Relaxed crystal structures

TlCoIO6 (P312), relaxed in r2SCAN+U:
{"group": "P312", "cell": {"a": 5.215, "c": 4.702}, "sites": [["Tl", "1a", 0, 0, 0], ["Co", "1d", "1/3", "2/3", 0.5], ["I", "1f", "2/3", "1/3", 0.5], ["O", "6l", 0.3725, 0.0241, 0.2767]]}

KCoIO6 (C2221), relaxed in r2SCAN+U:
{"group": "C222_1", "cell": {"a": 5.01, "b": 8.564, "c": 12.107}, "sites": [["K", "4a", 0.0067, 0, 0], ["Co", "4b", 0, 0.3286, 0.25], ["I", "4b", 0, 0.6675, 0.25], ["O", "8c", 0.1174, 0.4995, 0.3374], ["O", "8c", 0.186, 0.1927, 0.3379], ["O", "8c", 0.1879, 0.189, 0.662]]}

KCoIO6 (Imma), relaxed in r2SCAN+U:
{"group": "Imma", "cell": {"a": 7.178, "b": 6.668, "c": 9.787}, "sites": [["K", "4e", 0, 0.25, 0.6385], ["Co", "4a", 0, 0, 0], ["I", "4c", 0.25, 0.25, 0.25], ["O", "4e", 0, 0.25, 0.9295], ["O", "4e", 0, 0.25, 0.3309], ["O", "16j", 0.196, 0.0452, 0.128]]}
